Relaxed crystal structures

Mg2HgTe3 (Cmc21), relaxed in r2SCAN:
{"group": "Cmc2_1", "cell": {"a": 13.776, "b": 7.949, "c": 7.531}, "sites": [["Hg", "4a", 0, 0.1678, 0.5], ["Mg", "8b", 0.1677, 0.3339, -0.0031], ["Te", "8b", 0.1689, 0.3358, 0.3688], ["Te", "4a", 0, 0.1711, 0.8778]]}
